Relaxed structures: Cc Cu2GeSe3(010) on Fd-3m La2Hf2O7(110)

2 cells of Cu2GeSe3(010) on 1 of La2Hf2O7(110), with [101] along [1-10]; the film is strained by −2.6% and −3.5% in the plane and +2.5% along its normal. The learned potential PET-MAD placed the film on the substrate, for up to three pairs of terminations. DFT then relaxed up to 6 Å on each side of the interface, with the rest of the substrate held and the rest of the film rigid, and the same atoms of each slab alone.

The strained slab of Cc Cu2GeSe3(010) alone (32 Cu, 16 Ge and 48 Se atoms), relaxed in r2SCAN+rVV10:
96
Lattice="7.5917 0 0 0 10.7363 0 0 0 36" pbc="T T F"
Se 7.481 0.489 6.574
Se 3.73 0.362 6.747
Se 0.137 5.788 6.726
Se 3.907 5.842 6.664
Ge 5.823 6.81 7.516
Ge 1.793 1.313 7.597
Cu 5.612 1.372 7.637
Cu 2.025 6.76 7.652
Cu 0.203 10.206 8.707
Cu 0.069 4.673 8.849
Cu 3.839 4.763 8.786
Cu 4.01 10.044 8.884
Se 1.973 3.225 8.956
Se 5.723 3.264 9.004
Se 5.921 8.629 8.987
Se 2.042 8.658 9.014
Se 0.09 0.447 10.945
Ge 5.889 1.956 10.944
Se 3.867 5.82 10.946
Se 0.052 5.94 10.949
Ge 2.072 7.323 10.947
Se 3.865 0.585 10.954
Cu 1.914 1.963 10.968
Cu 5.691 7.324 10.967
Se 1.988 3.151 13.009
Se 5.748 3.284 12.997
Ge 0.186 4.627 13.041
Cu 3.798 4.66 13.027
Se 5.784 8.519 13.009
Se 1.952 8.652 12.997
Cu 0.002 10.028 13.027
Ge 3.982 9.995 13.041
Se 0.1 0.566 15.02
Se 3.893 0.567 14.998
Cu 5.792 1.952 14.966
Se 0.098 5.935 14.998
Se 3.896 5.934 15.02
Cu 1.996 7.32 14.966
Cu 1.997 1.954 15.054
Cu 5.793 7.322 15.054
Se 5.784 3.15 17.012
Se 1.95 3.287 17.021
Ge 3.982 4.626 16.977
Cu 0.001 4.662 16.994
Se 1.988 8.518 17.012
Se 5.746 8.655 17.021
Ge 0.186 9.994 16.977
Cu 3.797 10.03 16.994
Se 3.886 0.467 19.05
Se 0.054 0.6 19.039
Se 0.09 5.835 19.05
Se 3.85 5.968 19.039
Ge 2.084 1.943 19.083
Cu 5.696 1.976 19.068
Cu 1.9 7.344 19.068
Ge 5.88 7.311 19.083
Se 1.995 3.251 21.04
Cu 3.895 4.636 21.007
Se 5.791 8.619 21.04
Cu 0.099 10.004 21.007
Se 5.794 3.25 21.061
Cu 0.099 4.638 21.096
Se 1.998 8.618 21.061
Cu 3.895 10.006 21.096
Ge 5.88 1.942 23.018
Cu 1.899 1.978 23.035
Ge 2.084 7.31 23.018
Cu 5.695 7.346 23.035
Se 0.09 0.466 23.053
Se 3.848 0.603 23.063
Se 3.886 5.834 23.053
Se 0.052 5.971 23.063
Se 1.963 3.143 25.106
Se 5.755 3.262 25.096
Cu 3.791 4.638 25.079
Ge 0.177 4.65 25.122
Se 5.759 8.511 25.106
Se 1.959 8.63 25.096
Ge 3.973 10.018 25.122
Cu 7.587 10.006 25.079
Se 0.125 0.543 27.086
Se 3.87 0.603 27.051
Se 3.921 5.912 27.086
Se 0.074 5.971 27.051
Cu 5.826 2.009 27.186
Cu 2.03 7.377 27.186
Cu 1.969 2.113 27.279
Cu 5.765 7.482 27.279
Cu 0.071 4.067 28.395
Cu 3.867 9.435 28.395
Ge 3.84 4.111 28.57
Ge 0.044 9.479 28.57
Se 5.754 3.096 29.334
Se 1.958 8.465 29.334
Se 1.949 3.152 29.445
Se 5.745 8.52 29.445
